Relaxed structures: R-3c Ti2O3(01-12) on Pmc21 AlGaN2(100) [wurtzite (11-20)]

1 cell of Ti2O3(01-12) on 1 of AlGaN2(100), with [2-1-10] along [001]; the film is strained by +0.0% and −0.3% in the plane and +0.4% along its normal. The learned potential PET-MAD placed the film on the substrate, for up to three pairs of terminations. DFT then relaxed up to 6 Å on each side of the interface, with the rest of the substrate held and the rest of the film rigid, and the same atoms of each slab alone.

The interface (12 Al, 12 Ga, 24 N, 24 O and 16 Ti atoms), relaxed in r2SCAN+rVV10:
88
Lattice="5.0877 0 0 0 5.4351 0 0 0 46.08" pbc="T T F"
N 0.616 0.947 6.944
N 3.158 4.485 6.944
Ga 2.424 0.736 7.123
Ga 4.968 4.695 7.123
Al 2.545 3.597 8.45
Al 0.004 1.836 8.451
N 3.204 1.845 8.476
N 0.656 3.588 8.477
Ga 2.541 0.906 10.076
N 0.579 0.953 10.053
N 3.122 4.481 10.052
Ga 5.083 4.528 10.077
N 3.194 1.85 11.626
Al 5.086 1.818 11.628
N 0.649 3.585 11.627
Al 2.541 3.617 11.628
N 0.58 0.944 13.196
Ga 2.542 0.915 13.196
N 3.124 4.491 13.196
Ga 5.086 4.52 13.196
Al 0 1.816 14.766
N 3.199 1.854 14.766
N 0.655 3.581 14.766
Al 2.544 3.619 14.766
N 0.58 0.944 16.337
Ga 2.542 0.915 16.337
N 3.124 4.491 16.337
Ga 5.086 4.52 16.337
Al 0 1.816 17.908
N 3.199 1.854 17.908
N 0.655 3.581 17.908
Al 2.544 3.619 17.908
N 0.585 0.94 19.476
Ga 2.543 0.912 19.472
Ga 0 4.519 19.483
N 3.129 4.493 19.475
N 3.197 1.845 21.037
Al 5.085 1.822 21.034
Al 2.551 3.614 21.046
N 0.657 3.591 21.06
N 0.576 0.947 22.617
Ga 2.529 0.903 22.609
N 3.155 4.495 22.602
Ga 0.021 4.537 22.653
N 3.139 1.825 24.144
Al 5.02 1.915 24.067
N 0.757 3.605 24.192
Al 2.627 3.614 24.172
O 3.558 4.46 25.55
O 4.931 1.675 25.837
Ti 3.049 1.01 26.104
Ti 0.356 3.777 26.202
O 2.038 2.569 26.816
O 1.437 5.278 26.838
Ti 3.041 4.155 27.546
Ti 0.537 1.437 27.641
O 3.823 0.553 27.969
O 4.762 3.225 28.047
O 1.329 1.394 29.437
O 2.238 4.105 29.417
Ti 3.064 0.496 29.851
Ti 0.506 3.236 29.883
O 4.005 2.13 30.586
O 4.647 4.856 30.573
Ti 0.51 1.038 31.283
Ti 3.053 3.756 31.28
O 2.256 0.154 31.748
O 1.312 2.869 31.744
O 4.798 1.005 33.126
O 3.852 3.723 33.127
Ti 3.053 0.119 33.59
Ti 0.509 2.837 33.588
O 2.116 1.764 34.306
O 1.446 4.483 34.3
Ti 0.481 0.664 34.974
Ti 3.081 3.383 34.975
O 4.804 2.495 35.478
O 3.849 5.209 35.476
O 1.308 0.587 36.797
O 2.259 3.304 36.799
Ti 0.524 2.391 37.37
Ti 3.037 5.113 37.38
O 4.029 1.26 38.11
O 4.63 3.977 38.109
Ti 0.714 0.096 38.603
Ti 2.863 2.819 38.597
O 1.343 1.804 39.158
O 2.233 4.521 39.175

The strained slab of R-3c Ti2O3(01-12) alone (24 O and 16 Ti atoms), relaxed in r2SCAN+rVV10:
40
Lattice="5.0877 0 0 0 5.4351 0 0 0 26.88" pbc="T T F"
O 4.793 1.869 6.717
O 3.933 4.583 6.733
Ti 3.258 0.883 7.267
Ti 0.387 3.596 7.266
O 2.141 2.485 7.761
O 1.499 5.204 7.762
Ti 0.55 1.373 8.512
Ti 3.077 4.093 8.518
O 3.907 0.451 9.074
O 4.817 3.174 9.068
O 1.347 1.343 10.405
O 2.283 4.06 10.403
Ti 3.065 0.455 10.901
Ti 0.564 3.171 10.901
O 4.033 2.071 11.584
O 4.686 4.788 11.586
Ti 0.544 0.979 12.282
Ti 3.087 3.697 12.28
O 2.289 0.095 12.748
O 1.345 2.81 12.743
O 4.832 0.946 14.126
O 3.886 3.664 14.126
Ti 3.087 0.06 14.59
Ti 0.543 2.778 14.587
O 2.15 1.704 15.306
O 1.48 4.424 15.3
Ti 0.515 0.605 15.974
Ti 3.115 3.323 15.975
O 4.838 2.436 16.478
O 3.883 5.15 16.475
O 1.342 0.527 17.797
O 2.293 3.245 17.799
Ti 0.558 2.332 18.37
Ti 3.071 5.054 18.38
O 4.063 1.2 19.11
O 4.664 3.918 19.108
Ti 0.748 0.037 19.603
Ti 2.897 2.76 19.597
O 1.377 1.745 20.157
O 2.267 4.462 20.175

The interface (12 Al, 12 Ga, 24 N, 24 O and 16 Ti atoms), relaxed in r2SCAN+rVV10:
88
Lattice="5.0877 0 0 0 5.4351 0 0 0 46.08" pbc="T T F"
N 3.234 1.844 6.913
N 0.689 3.591 6.913
Al 4.994 1.993 7.125
Al 2.449 3.441 7.128
Ga 2.554 0.9 8.429
Ga 0.01 4.534 8.431
N 0.597 0.937 8.481
N 3.14 4.497 8.483
N 3.195 1.841 10.047
N 0.65 3.593 10.047
Al 0.003 1.819 10.072
Al 2.546 3.615 10.073
N 0.588 0.94 11.625
Ga 2.547 0.913 11.621
Ga 0.003 4.521 11.621
N 3.132 4.494 11.625
Al 0 1.816 13.19
N 3.199 1.854 13.19
N 0.655 3.581 13.19
Al 2.544 3.619 13.19
N 0.58 0.944 14.761
Ga 2.542 0.915 14.761
N 3.124 4.491 14.761
Ga 5.086 4.52 14.761
Al 0 1.816 16.331
N 3.199 1.854 16.331
N 0.655 3.581 16.331
Al 2.544 3.619 16.331
N 0.58 0.944 17.902
Ga 2.542 0.915 17.902
N 3.124 4.491 17.902
Ga 5.086 4.52 17.902
N 3.194 1.85 19.473
Al 5.085 1.817 19.468
N 0.65 3.586 19.474
Al 2.542 3.618 19.478
N 0.577 0.944 21.03
Ga 2.532 0.908 21.035
Ga 5.085 4.527 21.039
N 3.127 4.487 21.052
N 3.185 1.843 22.613
Al 5.067 1.822 22.605
N 0.676 3.568 22.603
Al 2.56 3.603 22.641
Ga 2.47 0.85 24.102
N 0.521 0.933 24.105
Ga 0.011 4.552 24.094
N 3.197 4.468 24.189
O 2.314 1.84 25.739
O 1.038 4.429 25.777
Ti 0.451 1.053 26.228
Ti 2.854 3.773 26.164
O 4.533 2.609 26.855
O 3.9 5.319 26.869
Ti 2.965 1.507 27.622
Ti 0.378 4.207 27.642
O 1.209 0.585 28.059
O 2.14 3.313 28.053
O 3.756 1.46 29.463
O 4.666 4.181 29.468
Ti 0.403 0.58 29.914
Ti 2.93 3.294 29.909
O 1.345 2.207 30.618
O 1.992 4.923 30.622
Ti 2.94 1.112 31.322
Ti 0.395 3.83 31.319
O 4.685 0.228 31.788
O 3.741 2.942 31.783
O 2.14 1.079 33.166
O 1.194 3.797 33.166
Ti 0.395 0.193 33.63
Ti 2.938 2.911 33.627
O 4.545 1.837 34.345
O 3.876 4.557 34.34
Ti 2.91 0.738 35.014
Ti 0.423 3.456 35.015
O 2.146 2.568 35.518
O 1.191 5.283 35.515
O 3.738 0.66 36.837
O 4.689 3.377 36.839
Ti 2.954 2.465 37.41
Ti 0.379 5.186 37.42
O 1.371 1.333 38.15
O 1.972 4.051 38.148
Ti 3.143 0.17 38.643
Ti 0.205 2.893 38.637
O 3.773 1.878 39.197
O 4.662 4.595 39.215
